Relaxed structures from a DFT study of an N vacancy near the interface of Si4O5N2 on Si(001)

They can include metastable forms and reference structures, such as a clean host or a free molecule. Learned potentials proposed many of the starting structures, and made any amorphous part.

A periodic cell (H6N21O54Si154, charge -1), relaxed in HSE06:
235
Lattice="11.5491 0 0 0 11.5491 0 -0.5436 -0.5228 28.8671" pbc="T T T"
O 10.918 7.375 0.131
O 3.284 11.327 0.322
O 0.38 11.369 0.324
Si 10.288 11.414 0.521
Si 9.302 3.862 0.572
O 5.128 6.059 0.592
Si 4.56 7.573 0.638
Si 4.929 11.268 0.594
Si 2.202 3.596 0.656
Si 5.186 3.32 0.821
Si 9.479 7.483 0.978
Si 2.267 7.61 1.031
Si 1.836 11.371 1.126
Si 9.563 1.805 1.812
O 5.572 8.114 1.794
Si 5.46 5.274 2.032
Si 1.796 5.548 2.039
Si 9.549 9.592 1.985
Si 5.474 1.479 2.113
Si 1.841 1.852 2.228
Si 9.377 5.55 2.215
Si 5.531 9.692 2.268
Si 1.809 9.445 2.388
Si 7.575 1.738 3.252
Si 11.354 1.873 3.41
Si 7.387 5.632 3.409
Si 11.396 5.575 3.429
Si 7.605 9.672 3.394
Si 3.649 5.585 3.514
Si 11.335 9.47 3.53
Si 3.698 1.739 3.626
Si 3.691 9.582 3.732
Si 7.49 3.669 4.723
Si 7.489 7.63 4.706
Si 11.36 -0.083 4.789
Si 7.576 -0.043 4.818
Si 11.35 7.51 4.818
Si 3.699 3.701 4.913
Si 11.372 3.717 4.858
Si 3.695 7.535 4.878
Si 3.641 -0.086 5.05
Si 9.399 7.548 6.137
Si 5.654 -0.105 6.225
Si 9.47 -0.089 6.194
Si 1.742 3.696 6.233
Si 5.642 3.688 6.214
Si 9.405 3.713 6.159
Si 1.73 7.549 6.188
Si 5.636 7.574 6.189
Si 1.666 -0.1 6.255
Si 9.411 5.643 7.537
Si 1.703 9.488 7.537
Si 9.437 9.493 7.511
Si 1.72 1.795 7.614
Si 5.623 1.784 7.598
Si 9.446 1.809 7.574
Si 1.739 5.641 7.574
Si 5.643 5.642 7.551
Si 5.613 9.498 7.556
Si 3.674 1.767 8.925
Si 3.69 5.647 8.91
Si 7.528 5.646 8.946
Si 11.347 5.643 8.922
Si 3.642 9.506 8.874
Si 7.534 9.502 8.915
Si 11.35 9.497 8.905
Si 7.532 1.775 8.954
Si 11.358 1.792 8.961
Si -0.182 -0.151 10.315
Si 3.652 -0.159 10.286
Si 7.518 -0.15 10.328
Si -0.182 3.711 10.295
Si 3.675 3.698 10.257
Si 7.517 3.705 10.279
Si -0.181 7.595 10.272
Si 3.652 7.604 10.256
Si 7.527 7.592 10.285
Si 1.765 3.674 11.636
Si 5.587 3.709 11.623
Si 9.432 3.666 11.623
Si 9.459 7.615 11.634
Si 5.575 7.664 11.611
Si 1.756 -0.166 11.691
Si 5.556 -0.157 11.667
Si 9.451 -0.148 11.691
Si 1.738 7.565 11.657
Si 9.487 5.631 12.862
Si 5.53 5.707 12.864
Si 5.544 1.781 12.993
Si 1.748 5.597 12.974
Si 1.737 1.768 13.053
Si 9.429 1.777 13.051
Si 1.791 9.462 13.086
Si 5.604 9.518 13.116
Si 9.443 9.496 13.084
Si 7.515 5.78 14.055
Si -0.208 5.459 14.284
Si 3.682 5.683 14.327
Si -0.194 1.728 14.427
Si 7.449 1.733 14.356
Si 3.668 1.816 14.424
Si -0.159 9.432 14.416
Si 3.699 9.449 14.535
Si 7.543 9.62 14.516
Si 7.332 3.855 15.288
Si -0.115 7.383 15.579
Si 7.533 7.542 15.61
Si 3.598 3.803 15.743
Si -0.196 -0.201 15.793
Si 3.713 -0.098 15.795
Si -0.266 3.612 15.85
Si 3.715 7.469 15.91
Si 7.571 -0.001 16.018
Si 9.056 3.826 16.774
Si 5.616 4.42 16.79
Si 9.488 7.049 16.803
H 1.723 1.748 16.884
Si 1.74 0.245 16.991
Si 5.777 6.775 16.956
Si 1.675 6.854 17.009
Si 1.704 4.371 17.087
Si 5.533 -0.095 17.314
Si 9.612 -0.075 17.413
N 9.29 5.394 17.431
O 8.289 2.715 17.789
O 9.204 10.043 18.054
O 5.269 10.048 18.183
O 6.018 3.888 18.318
N 5.631 1.276 18.434
N 9.795 7.581 18.437
O 1.387 7.655 18.413
O 6.289 6.928 18.51
Si 6.876 2.539 18.612
O 1.999 3.808 18.599
O 10.14 0.842 18.66
Si 9.709 5.964 18.976
Si 1.74 -0.017 19.337
Si 9.352 8.99 19.283
O 11.095 5.314 19.504
N 3.499 -0.172 19.608
O 3.406 8.556 19.647
Si 4.357 9.874 19.561
Si 4.495 1.234 19.784
N 0.997 1.528 19.825
Si 7.156 7.05 19.88
Si 1.903 7.938 19.932
Si 1.884 2.967 20
N 7.816 8.646 19.985
O 7.349 2.29 20.127
N 8.474 5.894 20.134
Si 10.91 0.965 20.17
O 10.335 9.519 20.436
N 3.466 2.475 20.529
O 1.675 6.491 20.689
O 7.558 -0.321 20.824
O 5.417 9.683 20.774
Si 0.441 5.436 20.863
H 6.162 6.85 20.939
O 1.118 8.95 20.862
Si 0.193 10.367 20.867
O 10.084 2.122 21.023
Si 7.018 9.716 21.037
O 1.171 3.99 21.085
Si 6.992 1.15 21.248
N 5.317 1.086 21.337
Si 9.008 5.574 21.727
Si 3.843 1.605 22.046
N 10.742 5.815 22.03
H 2.841 0.542 22.098
O 8.664 4.062 22.16
Si 9.199 2.544 22.304
O 7.866 1.627 22.52
O 0.575 10.773 22.495
O 8.088 6.605 22.587
O 7.314 9.21 22.564
O 5.636 7.391 23.349
Si 7.222 7.771 23.289
O 3.955 2.083 23.61
O 10.062 2.415 23.652
H 1.249 4.722 23.736
Si 10.945 6.146 23.706
O 10.755 7.728 24.048
Si 1 10.997 24.038
N 0.847 5.455 24.304
O 3.24 8.086 24.272
O 2.506 0.007 24.364
H 7.099 4.349 24.385
O 9.642 5.519 24.467
O 0.051 0.581 24.708
Si 4.705 7.509 24.662
Si 3.583 1.097 24.885
N 7.806 7.75 24.904
N 0.869 9.512 24.933
Si 10.47 1.674 25.011
N 7.119 4.958 25.189
Si 8.386 6.104 25.305
Si 10.91 8.788 25.268
O 4.908 0.316 25.405
O 4.613 6.041 25.38
Si 2.178 8.544 25.427
O 9.773 9.925 25.42
O 9.216 0.93 25.719
N 5.353 8.633 25.795
Si 1.347 5.591 25.945
O 10.981 2.827 26.013
Si 7.032 8.844 26.009
N 7.255 10.566 26.018
O 3.046 2.018 26.107
O 1.793 7.131 26.14
Si 5.745 5.167 26.175
Si 8.89 10.999 26.268
O 2.483 4.531 26.41
Si 5.91 -0.063 26.633
O 2.924 9.416 26.56
O 10.916 7.972 26.67
N 5.103 3.703 26.806
N 8.884 6.216 26.926
Si 3.405 3.334 27.006
N 0.01 5.313 27.005
Si 4.4 9.126 27.123
O 6.456 1.304 27.315
Si -0.401 3.679 27.36
O 6.306 6.051 27.43
Si 10.474 6.586 27.394
O 7.425 8.407 27.531
N 5.056 10.553 27.848
Si 6.073 2.766 27.928
Si 7.636 6.834 27.927
O 9.196 10.937 27.866
O 0.711 2.896 28.22
O 4.295 7.928 28.192
O 9.893 3.67 28.347
O 7.437 3.428 28.483
H 1.219 7.314 28.534
N 3.187 3.021 28.723

A periodic cell (H6N21O54Si154, charge -1), relaxed in HSE06:
235
Lattice="11.5491 0 0 0 11.5491 0 -0.5436 -0.5228 28.8671" pbc="T T T"
O 10.938 7.3 0.118
O 3.31 11.322 0.341
O 0.409 11.359 0.329
Si 9.33 3.823 0.516
Si 10.316 11.411 0.521
O 5.148 6.043 0.605
Si 4.953 11.256 0.617
Si 2.199 3.584 0.677
Si 4.581 7.556 0.661
Si 5.173 3.297 0.829
Si 9.507 7.455 0.974
Si 2.285 7.597 1.037
Si 1.859 11.361 1.139
Si 9.583 1.793 1.812
O 5.568 8.087 1.842
Si 5.478 5.249 2.038
Si 9.58 9.573 1.972
Si 5.487 1.466 2.132
Si 1.82 5.54 2.055
Si 1.857 1.84 2.248
Si 9.426 5.51 2.183
Si 5.55 9.676 2.288
Si 1.831 9.433 2.397
Si 7.595 1.727 3.257
Si 11.367 1.865 3.42
Si 7.428 5.598 3.388
Si 11.418 5.564 3.436
Si 7.635 9.653 3.39
Si 3.673 5.574 3.527
Si 11.353 9.46 3.533
Si 3.713 1.729 3.645
Si 3.708 9.576 3.748
Si 7.511 3.655 4.729
Si 7.517 7.604 4.694
Si 7.595 -0.061 4.816
Si 11.365 7.501 4.824
Si 11.371 11.456 4.795
Si 3.714 3.693 4.927
Si 11.387 3.708 4.868
Si 3.713 7.525 4.888
Si 3.654 11.454 5.067
Si 9.413 7.538 6.143
Si 9.482 -0.097 6.202
Si 1.756 3.69 6.244
Si 5.661 3.681 6.222
Si 9.421 3.706 6.17
Si 1.744 7.54 6.195
Si 5.661 7.56 6.186
Si 5.674 11.433 6.23
Si 1.675 -0.108 6.264
Si 9.422 5.637 7.548
Si 1.712 9.48 7.544
Si 9.447 9.486 7.518
Si 1.729 1.788 7.622
Si 5.638 1.775 7.603
Si 9.457 1.802 7.584
Si 1.749 5.636 7.586
Si 5.658 5.636 7.559
Si 5.631 9.486 7.558
Si 3.685 1.759 8.927
Si 3.703 5.644 8.919
Si 11.356 5.641 8.934
Si 3.655 9.5 8.874
Si 7.544 9.499 8.925
Si 11.359 9.494 8.913
Si 7.542 1.772 8.965
Si 11.369 1.789 8.97
Si 7.538 5.643 8.96
Si -0.175 -0.153 10.324
Si 3.659 -0.165 10.289
Si 7.525 -0.151 10.339
Si -0.174 3.708 10.304
Si 3.685 3.689 10.26
Si 7.523 3.702 10.294
Si -0.175 7.596 10.283
Si 3.659 7.605 10.263
Si 7.533 7.592 10.297
Si 1.775 3.677 11.64
Si 5.588 3.701 11.635
Si 9.44 3.663 11.635
Si 9.465 7.618 11.647
Si 5.579 7.67 11.622
Si 1.764 -0.165 11.698
Si 5.558 -0.156 11.676
Si 9.458 -0.144 11.702
Si 1.745 7.572 11.667
Si 9.495 5.63 12.87
Si 5.518 5.707 12.862
Si 5.546 1.774 13.015
Si 1.755 5.601 12.978
Si 1.745 1.773 13.055
Si 9.434 1.778 13.069
Si 1.793 9.469 13.101
Si 5.603 9.527 13.13
Si 9.447 9.503 13.096
Si 7.506 5.768 14.036
Si -0.197 5.463 14.292
Si 3.68 5.707 14.341
Si -0.179 1.738 14.436
Si 7.454 1.721 14.38
Si 3.662 1.834 14.443
Si -0.16 9.434 14.433
Si 7.546 9.627 14.527
Si 3.698 9.466 14.554
Si 7.313 3.856 15.285
Si -0.117 7.383 15.591
Si 7.51 7.531 15.576
Si -0.185 -0.189 15.803
Si 3.701 -0.078 15.818
Si 3.59 3.831 15.756
Si -0.259 3.619 15.862
Si 3.698 7.492 15.935
Si 7.578 -0.009 16.064
Si 9.045 3.813 16.756
Si 5.609 4.452 16.799
Si 9.453 7.022 16.758
Si 1.732 0.225 17.043
H 1.712 1.729 16.978
Si 5.773 6.809 16.962
Si 1.702 4.422 17.105
Si 1.656 6.917 17.072
Si 5.518 -0.061 17.337
Si 9.652 -0.02 17.448
N 9.271 5.375 17.414
O 8.255 2.718 17.771
O 5.234 10.095 18.21
O 6.012 3.93 18.331
O 9.394 10.155 18.252
N 5.611 1.32 18.448
N 9.716 7.575 18.373
O 1.357 7.748 18.446
O 6.318 7.006 18.499
O 10.174 1.041 18.592
Si 6.859 2.574 18.617
O 2.027 3.833 18.602
Si 9.683 5.971 18.951
Si 9.449 8.947 19.328
Si 1.735 0.031 19.414
O 11.088 5.372 19.49
Si 4.338 9.933 19.601
N 3.49 -0.099 19.652
O 3.323 8.684 19.724
Si 4.492 1.298 19.811
N 0.992 1.604 19.868
Si 7.178 7.107 19.876
Si 1.9 3.048 20.028
Si 1.731 8.205 20.007
N 7.883 8.689 20.021
Si 10.864 1.23 20.092
O 7.343 2.326 20.129
N 8.464 5.914 20.129
O 10.625 9.084 20.425
N 3.468 2.535 20.57
O 7.554 -0.281 20.822
O 1.509 6.731 20.792
O 5.438 9.712 20.774
Si 0.388 10.109 20.842
O 10.814 -0.128 20.929
O 10.066 2.362 20.949
Si 0.405 5.544 20.864
H 6.169 6.925 20.924
Si 7.037 9.752 21.048
O 1.214 4.129 21.069
Si 6.997 1.185 21.254
N 5.321 1.137 21.36
Si 8.976 5.606 21.731
N 10.698 5.816 22.038
H 2.826 0.593 22.117
Si 3.845 1.641 22.079
O 8.588 4.118 22.217
Si 9.196 2.625 22.296
O 0.954 10.342 22.446
O 7.906 1.653 22.504
O 8.076 6.654 22.582
O 7.307 9.252 22.585
Si 7.218 7.807 23.302
O 5.634 7.416 23.366
O 10.105 2.449 23.609
H 1.363 4.883 23.649
O 3.96 2.076 23.654
Si 10.931 6.144 23.705
O 10.752 7.733 24.029
Si 1.106 10.85 23.977
N 0.835 5.451 24.296
O 3.241 8.071 24.322
O 2.559 -0.059 24.392
O 0.052 0.471 24.4
H 7.075 4.369 24.362
O 9.64 5.524 24.483
Si 4.716 7.511 24.689
Si 3.608 1.058 24.911
Si 10.561 1.598 24.892
N 7.811 7.752 24.915
N 0.893 9.464 25.004
N 7.109 4.953 25.184
Si 8.373 6.099 25.308
Si 10.925 8.746 25.285
O 4.951 0.304 25.42
O 4.615 6.038 25.395
Si 2.19 8.487 25.501
O 9.792 9.876 25.458
O 9.312 0.882 25.642
N 5.372 8.636 25.82
O -0.38 2.668 25.948
Si 1.342 5.538 25.937
Si 7.054 8.844 26.03
N 7.289 10.565 26.04
O 3.063 1.956 26.146
Si 5.743 5.155 26.184
O 1.823 7.061 26.196
Si 8.932 10.992 26.263
O 2.474 4.468 26.385
O 2.936 9.363 26.631
Si 5.945 -0.067 26.656
O 10.933 7.885 26.659
N 5.101 3.688 26.814
N 8.871 6.183 26.931
Si 3.406 3.299 27.013
N -0.014 5.22 26.964
Si 4.431 9.116 27.159
O 6.492 1.306 27.33
Si -0.388 3.565 27.289
O 6.306 6.039 27.437
Si 10.472 6.505 27.38
O 7.444 8.393 27.549
Si 6.065 2.757 27.945
Si 7.639 6.815 27.939
N 5.083 10.552 27.869
O 9.233 10.976 27.863
O 9.815 3.493 28.153
O 4.362 7.922 28.235
O 0.676 2.865 28.273
O 7.392 3.451 28.55
H 1.224 7.294 28.544
N 3.175 3.009 28.731

A periodic cell (H12N43O108Si308, charge +1), relaxed in HSE06:
471
Lattice="11.5491 11.5491 0 -11.5491 11.5491 0 -0.5436 -0.5228 28.8671" pbc="T T T"
O -0.629 7.323 0.148
O -0.644 18.84 0.172
O -8.253 11.317 0.348
O 3.288 11.311 0.335
O -11.165 11.351 0.324
O 0.384 11.356 0.338
Si -1.256 11.403 0.546
Si 10.293 11.417 0.52
Si -2.247 3.833 0.574
O 5.136 6.034 0.602
Si 4.93 11.246 0.619
Si -6.612 11.25 0.637
Si -2.26 15.383 0.589
O 5.146 17.579 0.617
Si 2.192 3.568 0.66
Si -6.98 7.539 0.68
Si 4.563 7.545 0.657
Si 2.207 15.117 0.691
Si -6.372 14.844 0.83
Si 5.19 14.841 0.84
Si -2.066 7.453 1
Si 2.268 7.586 1.042
Si -2.088 18.998 1.005
Si 2.271 19.134 1.05
Si -9.712 11.351 1.137
Si 1.839 11.352 1.143
O 5.576 8.088 1.809
Si -1.989 13.335 1.836
Si 9.565 13.338 1.828
O -5.991 8.078 1.855
Si 1.792 5.524 2.043
Si -1.996 9.57 1.995
Si 9.549 9.577 1.976
Si -6.089 16.796 2.043
Si -6.07 13.014 2.137
Si 5.481 13.003 2.133
Si 5.468 16.791 2.057
Si 1.799 17.076 2.059
Si -2.168 5.519 2.225
Si -9.711 13.381 2.238
Si -2.179 17.068 2.237
Si -6.017 9.666 2.303
Si 5.534 9.667 2.284
Si 1.846 13.376 2.254
Si 1.812 9.423 2.398
Si 1.811 20.974 2.399
Si -3.972 13.27 3.272
Si 7.58 13.268 3.266
Si -0.192 1.859 3.422
Si -4.153 5.607 3.424
Si -0.151 5.556 3.437
Si -3.937 9.65 3.407
Si 7.611 9.654 3.397
Si -0.192 13.407 3.426
Si -0.154 17.107 3.441
Si -4.166 17.155 3.426
Si 3.646 5.563 3.518
Si -0.21 9.451 3.539
Si 3.652 17.111 3.53
Si -0.216 21.002 3.529
Si -7.853 13.274 3.637
Si 3.706 13.268 3.644
Si 3.693 9.561 3.742
Si -7.863 9.567 3.752
Si -4.051 7.609 4.716
Si 7.494 7.611 4.711
Si -4.056 15.199 4.741
Si 7.498 15.198 4.737
Si -0.194 7.492 4.826
Si -0.185 11.448 4.796
Si 11.363 11.448 4.791
Si -3.969 11.486 4.828
Si 7.582 11.485 4.824
Si -0.196 19.046 4.823
Si -0.172 3.702 4.869
Si 3.698 7.513 4.883
Si -7.85 15.235 4.921
Si 3.703 15.231 4.927
Si -0.173 15.251 4.87
Si 3.699 19.066 4.888
Si 3.647 11.441 5.059
Si -7.908 11.451 5.06
Si -2.143 7.53 6.145
Si -2.145 19.082 6.141
Si -2.136 3.698 6.167
Si 1.747 3.683 6.241
Si 1.736 7.532 6.193
Si -5.908 7.557 6.194
Si 5.64 7.557 6.191
Si -5.893 11.428 6.228
Si -2.073 11.444 6.199
Si 5.661 11.425 6.228
Si 9.476 11.444 6.196
Si -5.907 15.221 6.221
Si -2.138 15.249 6.167
Si 1.747 15.231 6.242
Si 5.648 15.222 6.221
Si 1.734 19.083 6.194
Si -9.883 11.436 6.259
Si 1.672 11.433 6.259
Si -2.13 5.627 7.545
Si -2.104 9.479 7.513
Si 1.712 9.474 7.538
Si 9.445 9.479 7.512
Si -2.13 17.178 7.542
Si 1.709 21.025 7.538
Si 1.723 1.782 7.616
Si -5.9 5.627 7.556
Si 1.746 5.628 7.581
Si -5.931 9.484 7.557
Si 5.621 9.482 7.557
Si -5.925 13.318 7.598
Si -2.097 13.343 7.575
Si 1.727 13.329 7.615
Si 5.629 13.316 7.597
Si 9.454 13.342 7.575
Si -5.901 17.176 7.555
Si 1.747 17.177 7.581
Si -0.194 5.632 8.925
Si 3.699 5.635 8.915
Si -7.9 9.498 8.871
Si -4.009 9.492 8.911
Si -0.189 9.486 8.902
Si 3.652 9.496 8.871
Si 7.542 9.49 8.912
Si -7.871 13.304 8.922
Si -4.014 13.31 8.945
Si 3.683 13.304 8.921
Si 7.538 13.309 8.947
Si -4.014 17.18 8.948
Si -0.194 17.184 8.924
Si 3.7 17.183 8.916
Si -0.191 21.037 8.904
Si -0.185 1.782 8.96
Si -4.015 5.63 8.95
Si -0.184 13.33 8.957
Si -0.173 -0.159 10.312
Si -4.024 3.684 10.276
Si -0.173 3.699 10.295
Si -7.888 7.598 10.251
Si -4.017 7.583 10.277
Si -0.171 7.588 10.269
Si 3.664 7.597 10.253
Si 7.536 7.582 10.279
Si -7.889 11.383 10.283
Si -4.025 11.392 10.319
Si -0.173 11.389 10.307
Si 3.665 11.382 10.281
Si 7.529 11.39 10.321
Si -7.866 15.231 10.257
Si -4.026 15.234 10.274
Si -0.17 15.249 10.289
Si 3.69 15.228 10.258
Si -0.172 19.139 10.27
Si -2.109 3.649 11.616
Si 1.773 3.663 11.633
Si -2.085 7.608 11.62
Si 1.75 7.559 11.648
Si -5.966 7.664 11.603
Si 5.588 7.659 11.605
Si -5.953 15.241 11.62
Si -2.107 15.2 11.608
Si 1.776 15.213 11.627
Si 5.602 15.237 11.626
Si 1.749 19.113 11.649
Si -2.083 19.159 11.625
Si -9.784 11.383 11.685
Si -5.984 11.393 11.659
Si -2.091 11.397 11.675
Si 1.767 11.38 11.678
Si 5.57 11.39 11.659
Si 9.459 11.397 11.683
Si -2.062 5.62 12.838
Si -6.005 5.699 12.84
Si 5.545 5.696 12.845
Si -2.061 17.166 12.836
Si 1.762 5.591 12.961
Si -5.993 13.318 13.004
Si -2.103 13.316 13.041
Si 1.753 13.307 13.045
Si 5.57 13.31 13.012
Si 1.763 17.14 12.954
Si -2.102 1.766 13.053
Si 1.749 1.761 13.056
Si -9.743 9.465 13.075
Si -5.934 9.526 13.104
Si -2.104 9.495 13.062
Si 1.806 9.463 13.069
Si 5.626 9.522 13.103
Si 9.453 9.496 13.072
Si -4.028 5.783 14.033
Si -4.025 17.324 14.035
Si -0.207 5.446 14.245
Si -0.204 16.994 14.238
Si 3.702 5.67 14.306
Si 3.702 17.225 14.297
Si -0.181 1.718 14.434
Si -0.153 9.417 14.379
Si -4.073 13.294 14.352
Si -0.177 13.272 14.42
Si 7.484 13.279 14.378
Si -7.875 13.368 14.433
Si 3.676 13.37 14.425
Si -0.148 20.972 14.393
Si 3.721 9.449 14.51
Si -7.834 9.462 14.522
Si -3.994 9.627 14.503
Si 7.561 9.622 14.511
Si -4.216 3.867 15.277
Si -4.209 15.413 15.285
Si -0.124 7.372 15.527
Si -0.114 18.915 15.521
Si -4.014 7.551 15.585
Si -4.01 19.091 15.582
Si 3.618 3.812 15.75
Si 3.613 15.363 15.737
Si -0.263 3.624 15.828
Si -11.734 11.321 15.798
Si -0.213 11.318 15.776
Si 3.755 11.443 15.788
Si -7.819 11.454 15.811
Si -0.258 15.169 15.821
Si -7.803 7.47 15.861
Si 3.751 7.47 15.866
Si -3.955 11.562 16.012
Si 7.625 11.534 16.052
Si -2.48 3.868 16.741
Si -2.47 15.404 16.748
Si -2.06 7.083 16.775
Si -5.911 15.984 16.801
Si 5.626 15.993 16.788
Si -2.051 18.623 16.763
Si -5.761 6.795 16.941
Si 5.796 6.786 16.944
Si 1.695 6.888 16.909
Si 1.7 18.43 16.916
Si -9.806 11.744 17.012
Si 1.744 11.704 16.95
H -9.823 13.244 17.012
Si 1.705 15.926 17.049
Si 1.703 4.376 17.059
H 1.728 13.201 17.065
Si -5.975 11.519 17.305
Si 5.58 11.504 17.306
N -2.26 5.434 17.418
Si -1.923 11.505 17.418
N -2.242 16.972 17.411
Si 9.685 11.513 17.467
O -3.248 2.76 17.762
O -3.21 14.287 17.785
O 1.393 7.886 18.226
O -6.178 10.123 18.205
O 5.335 10.107 18.208
O 1.4 19.383 18.227
O -2.251 10.179 18.291
O -5.471 15.49 18.341
O 6.036 15.485 18.333
N -1.778 7.636 18.425
O 9.48 10.232 18.44
N -5.888 12.897 18.426
N 5.646 12.885 18.427
N -1.77 19.183 18.398
O -1.309 1.115 18.531
O -5.255 6.978 18.498
O 6.288 6.975 18.504
O 1.977 15.247 18.535
O 1.976 3.729 18.552
O -1.309 12.498 18.614
Si -4.62 14.133 18.609
Si 6.907 14.141 18.593
Si -1.838 17.563 18.942
Si -1.863 6.009 18.954
Si -9.705 11.501 19.346
Si 1.913 11.583 19.268
Si -2.231 8.97 19.35
Si -2.149 20.488 19.404
O -0.428 5.453 19.465
Si -7.116 9.955 19.543
O -0.416 16.995 19.475
O -8.119 8.677 19.564
Si 4.448 9.949 19.571
N 3.57 11.449 19.631
N -7.989 11.456 19.591
Si 1.829 8.308 19.694
O 3.391 8.704 19.653
Si 1.825 19.926 19.681
Si -7.01 12.876 19.778
Si 4.56 12.889 19.799
N 1.046 1.492 19.938
Si -4.426 7.054 19.889
N 1.085 13.014 19.938
Si -4.395 18.614 19.875
Si -0.679 1.318 20.031
Si 1.922 3.038 20.021
N -3.757 8.656 20.038
N 7.812 8.67 19.995
N -10.35 9.992 20.045
O 1.221 9.979 20.038
Si 1.936 14.611 20.022
N -3.078 5.921 20.128
Si -0.603 12.595 20.09
O -4.118 13.831 20.112
O 7.412 13.842 20.091
N -3.05 17.485 20.12
O -1.201 9.313 20.626
N -8.068 14.073 20.564
N 3.491 14.082 20.566
O 1.329 7.111 20.692
O 1.372 18.654 20.674
O -1.162 20.577 20.74
Si 0.416 5.68 20.83
O -6.133 9.735 20.807
O 5.429 9.707 20.818
O 7.562 11.235 20.838
Si 0.451 17.268 20.824
O -1.396 2.485 20.907
H -5.43 6.829 20.93
H 6.16 6.85 20.93
O -3.953 11.238 20.865
O 10.619 11.536 20.898
O 1.318 4.298 20.97
Si -0.147 10.475 21.046
O 1.322 15.844 20.967
Si -4.539 9.74 21.093
Si 7.038 9.725 21.076
O -1.378 13.604 21.084
Si -4.517 12.724 21.248
Si 7.058 12.728 21.234
Si -0.089 21.74 21.173
N -6.192 12.699 21.323
N 5.376 12.722 21.34
Si -2.559 5.641 21.737
Si -2.51 17.169 21.716
N -0.822 5.88 22.029
N -0.786 17.44 22.038
H -8.656 12.059 22.07
H 2.919 12.086 22.08
Si -7.678 13.149 22.063
Si 3.893 13.178 22.077
O -2.8 15.626 22.088
O -2.92 4.145 22.217
Si -2.291 2.663 22.271
Si -2.313 14.118 22.327
O 0.492 10.595 22.54
O -3.644 13.206 22.52
O 7.994 13.205 22.455
O -3.484 6.684 22.558
O 7.336 9.212 22.59
O -4.255 9.252 22.618
O -3.475 18.155 22.57
O -11.007 10.371 22.665
Si -4.351 7.799 23.331
Si 7.226 7.763 23.311
O -5.935 7.419 23.378
O 5.635 7.404 23.352
O -1.386 2.439 23.578
O -7.597 13.58 23.631
O 3.96 13.615 23.642
H 1.181 4.68 23.745
Si -0.615 6.16 23.724
O -1.469 13.997 23.678
H 1.258 16.29 23.75
Si -0.598 17.711 23.735
O -0.786 7.743 24.061
Si 0.983 10.948 24.112
O -0.77 19.288 24.104
Si -10.55 10.89 24.161
N 0.835 5.454 24.295
O 3.237 8.077 24.287
O 2.481 11.544 24.328
N 0.846 17.007 24.329
H -4.468 4.353 24.375
O -1.932 5.534 24.447
O -8.335 8.078 24.351
O -9.049 11.496 24.363
H -4.471 15.883 24.379
O -1.919 17.068 24.445
O 0.038 0.547 24.626
O 0.009 12.106 24.641
Si -6.857 7.504 24.707
Si 4.709 7.498 24.676
N -3.742 7.745 24.928
Si -7.973 12.592 24.912
Si 3.576 12.612 24.91
N -3.736 19.278 24.917
Si -1.072 1.661 24.958
N 0.872 9.485 24.988
Si -1.091 13.215 25.029
N 0.87 21.032 25.123
N -4.444 4.95 25.188
N -4.44 16.487 25.186
Si -3.179 6.091 25.325
Si -0.649 8.766 25.318
Si -3.169 17.625 25.321
O -6.945 6.024 25.395
O 4.609 6.022 25.369
O -6.652 11.812 25.428
O 4.889 11.809 25.407
Si -0.65 20.305 25.366
Si 2.189 8.507 25.466
O -1.765 9.92 25.452
O 9.773 9.904 25.465
Si -9.365 8.497 25.553
O 9.204 12.46 25.619
O -2.346 12.462 25.707
N -6.192 8.617 25.837
N 5.358 8.613 25.813
Si 1.339 5.554 25.948
O -0.559 2.782 25.991
Si -4.514 8.828 26.048
Si 7.04 8.825 26.029
N -4.292 10.548 26.042
N 7.254 10.549 26.027
O -0.53 14.32 26.039
Si 1.339 17.097 25.982
O -8.516 13.522 26.117
O 3.036 13.518 26.131
Si -5.815 5.144 26.189
O 1.791 7.092 26.151
Si -5.816 16.693 26.177
O 1.799 18.624 26.226
Si -2.664 10.991 26.297
Si 8.883 11.01 26.266
O 2.471 4.483 26.384
O 2.469 16.021 26.409
O 2.932 9.388 26.586
Si 5.903 11.458 26.647
O -0.636 7.931 26.696
O -8.606 9.373 26.664
Si -5.64 11.464 26.665
O -0.657 19.468 26.742
N -6.457 15.228 26.804
N 5.094 15.226 26.812
N -2.668 6.185 26.938
N -2.676 17.716 26.941
N 0 5.268 26.997
Si -8.153 14.849 27.012
Si 3.4 14.846 27.03
N -0.003 16.807 27.025
Si -7.115 9.098 27.191
Si 4.412 9.1 27.151
O -5.093 12.844 27.31
O 6.445 12.838 27.299
Si -0.405 3.629 27.353
O -5.241 6.027 27.436
Si -1.079 6.537 27.415
Si -0.398 15.175 27.395
O -5.254 17.585 27.423
Si -1.092 18.067 27.438
O 7.44 8.38 27.543
O -4.109 8.381 27.559
N -6.469 10.536 27.893
N 5.06 10.53 27.866
O -2.346 10.949 27.884
O 9.205 11.01 27.858
Si -5.486 14.3 27.94
Si 6.068 14.292 27.94
Si -3.921 18.35 27.944
Si -3.913 6.802 27.952
O 0.71 2.856 28.213
O -7.194 7.893 28.245
O 4.303 7.896 28.206
O -1.668 3.618 28.325
O 0.71 14.402 28.259
O -1.676 15.158 28.345
O -4.116 3.405 28.488
H 1.221 7.291 28.543
O -4.127 14.967 28.502
H 1.21 18.836 28.558
N -8.37 14.547 28.726
N 3.188 14.543 28.742
